Relaxed surfaces of Th2CsLaO6 (P21/m)

Miller indices refer to the conventional cell with roughly a = 6.8 Å, b = 3.9 Å, c = 13.2 Å, beta = 90.3°. A slab's termination, or an adsorbate's site, needn't be the most stable one. Unless it was free, the lattice is the bulk crystal's, which may come from another functional.

A (001) slab (2 Cs, 2 La, 12 O and 4 Th atoms), relaxed in r2SCAN:
20
Lattice="3.8837 0 0 0 6.7566 0 0 0 29.6538" pbc="T T F"
Cs 2.913 5.146 8.428
O 0.971 4.21 10.305
O 2.913 0.35 10.484
La 2.913 2.807 11.531
Th 0.971 6.201 11.609
O 0.971 1.687 12.311
O 2.913 5.061 12.414
O 2.913 2.798 14.008
O 0.971 6.212 13.99
Th 0.971 1.708 14.813
Th 2.913 5.049 14.841
O 0.971 3.958 15.646
O 2.913 0.544 15.663
O 0.971 1.696 17.24
O 2.913 5.07 17.343
Th 2.913 0.556 18.044
La 0.971 3.95 18.123
O 0.971 6.406 19.17
O 2.913 2.546 19.349
Cs 0.971 1.611 21.226

A (001) slab (4 Cs, 4 La, 24 O and 8 Th atoms), relaxed in r2SCAN with the first 26 atoms held:
40
Lattice="3.8837 0 0 0 6.7566 0 0 0 42.9107" pbc="T T F"
O 2.913 2.817 14.017
O 0.971 6.192 14.001
Th 0.971 1.692 14.803
Th 2.913 5.064 14.851
O 0.971 3.94 15.637
O 2.913 0.564 15.653
O 0.971 1.648 17.231
O 2.913 5.116 17.308
La 0.971 3.918 18.043
Th 2.913 0.579 18.053
O 2.913 2.644 19.222
O 0.971 6.366 19.219
Cs 2.913 5.064 21.447
Cs 0.971 1.709 21.464
O 2.913 0.408 23.691
O 0.971 4.129 23.689
La 2.913 2.856 24.868
Th 0.971 6.195 24.857
O 0.971 1.657 25.602
O 2.913 5.125 25.68
O 2.913 2.834 27.274
O 0.971 6.209 27.258
Th 0.971 1.709 28.06
Th 2.913 5.082 28.108
O 2.913 0.581 28.909
O 0.971 3.957 28.894
Cs 2.913 5.132 8.43
O 0.971 4.201 10.311
O 2.913 0.346 10.481
La 2.913 2.808 11.545
Th 0.971 6.194 11.605
O 0.971 1.675 12.318
O 2.913 5.065 12.408
O 0.971 1.709 30.503
O 2.913 5.099 30.592
Th 2.913 0.58 31.306
La 0.971 3.966 31.366
O 0.971 6.427 32.429
O 2.913 2.573 32.6
Cs 0.971 1.642 34.48
